Relaxed point defects in PdIn2I8 (C2/m)

Each is one defect in a periodic cell, named by the atoms that it adds and removes. Nearby atoms may have rearranged, and its site needn't be the most stable one. Unless it was free, the lattice is the bulk crystal's, which may come from another functional.

One interstitial H atom (HI40In10Pd5, charge +1), loosely relaxed in r2SCAN+rVV10:
56
Lattice="8.107 -4.1422 -7.3101 7.0934 12.4265 0.3981 13.1731 0 8.5044" pbc="T T T"
I 9.547 -2.301 -6.202
I 13.393 3.957 -4.496
In 10.735 4.23 -4.457
I 12.567 8.211 -4.467
I 13.16 -0.144 -4.352
H 13.187 -2.121 -4.334
In 17.535 8.17 -4.041
I 9.129 0.027 -2.48
In 11.718 -0.025 -1.967
I 9.732 4.267 -1.96
In 11.504 8.294 -1.982
I 8.842 8.366 -1.947
I 16.006 4.025 -1.698
I 16.862 -0.162 -1.623
In 18.66 4.225 -1.613
I 16.595 8.186 -1.544
I 22.975 8.208 -1.166
I 5.737 2.159 -0.816
I 5.681 5.96 -0.757
I 12.826 10.225 -0.393
I 12.793 1.905 -0.294
I 12.729 6.418 -0.296
I 12.712 -1.947 -0.223
I 19.86 2.307 0.045
I 19.77 -2.3 0.103
I 19.734 6.11 0.178
Pd 7.15 4.058 0.366
Pd 14.222 -0.028 0.844
Pd 14.223 8.311 0.798
Pd 21.26 4.222 1.225
I 8.559 10.435 1.439
I 8.611 2.138 1.474
I 8.564 5.975 1.56
I 15.706 1.868 1.916
I 15.652 10.229 1.944
I 15.668 -1.924 1.981
I 15.632 6.391 1.961
I 22.727 6.115 2.348
I 22.689 2.317 2.371
I 5.126 0.133 2.912
I 11.529 0.049 3.246
In 9.803 4.039 3.205
I 12.458 4.224 3.167
I 11.718 8.596 3.272
I 19.571 -0.032 3.534
In 16.91 -0.012 3.628
I 18.556 4.102 3.605
In 16.842 8.3 3.642
I 19.506 8.305 3.65
In 10.438 -0.022 5.707
I 15.875 0.04 6.111
In 17.546 4.077 6.108
I 15.783 8.26 6.119
I 14.887 4.11 6.254
I 18.749 10.478 7.77
Pd 20.243 12.359 8.864

One interstitial H atom (HI40In10Pd5, charge -1), loosely relaxed in r2SCAN+rVV10:
56
Lattice="8.107 -4.1422 -7.3101 7.0934 12.4265 0.3981 13.1731 0 8.5044" pbc="T T T"
Pd 15.177 8.261 -6.907
I 9.596 -2.386 -6.066
I 13.385 4.241 -4.565
I 12.628 0.173 -4.483
In 10.724 4.098 -4.496
I 12.579 8.296 -4.521
In 18.135 7.967 -4.18
I 8.838 8.295 -2.115
In 11.501 8.313 -2.056
I 8.882 -0.056 -1.981
In 11.545 -0.001 -2.031
I 9.742 4.121 -1.981
In 18.496 3.661 -1.844
I 17.063 8.156 -1.696
I 16.701 -0.515 -1.638
I 15.851 4.133 -1.54
I 22.857 7.95 -1.009
I 5.827 2.403 -0.799
I 5.606 6.192 -0.794
I 12.744 10.241 -0.418
I 12.691 -1.91 -0.308
I 12.69 1.872 -0.274
I 12.662 6.432 -0.325
I 19.676 5.725 0.035
I 19.824 -2.214 0.146
I 19.841 2.009 0.068
Pd 7.156 4.375 0.375
Pd 14.175 8.327 0.732
Pd 14.148 -0.027 0.838
Pd 21.192 3.945 1.216
I 8.517 10.458 1.425
I 8.496 6.306 1.542
I 8.661 2.593 1.57
I 15.637 6.42 1.825
I 15.643 1.872 1.919
I 15.649 10.205 1.87
I 15.586 -1.934 1.998
I 22.739 2.126 2.38
I 22.551 5.917 2.357
I 5.51 0.394 2.55
I 12.481 4.166 3.127
I 11.308 0.131 3.261
I 11.605 8.934 3.265
In 9.843 4.659 3.456
I 19.449 8.353 3.549
In 16.834 -0.005 3.629
I 18.576 4.202 3.563
In 16.786 8.286 3.583
I 19.499 0.009 3.67
H 10.141 6.244 4.443
In 10.271 0.204 5.762
I 15.689 8.124 6.031
I 15.782 -0.001 6.109
In 17.613 4.22 6.086
I 14.956 4.042 6.185
I 18.736 10.599 7.682
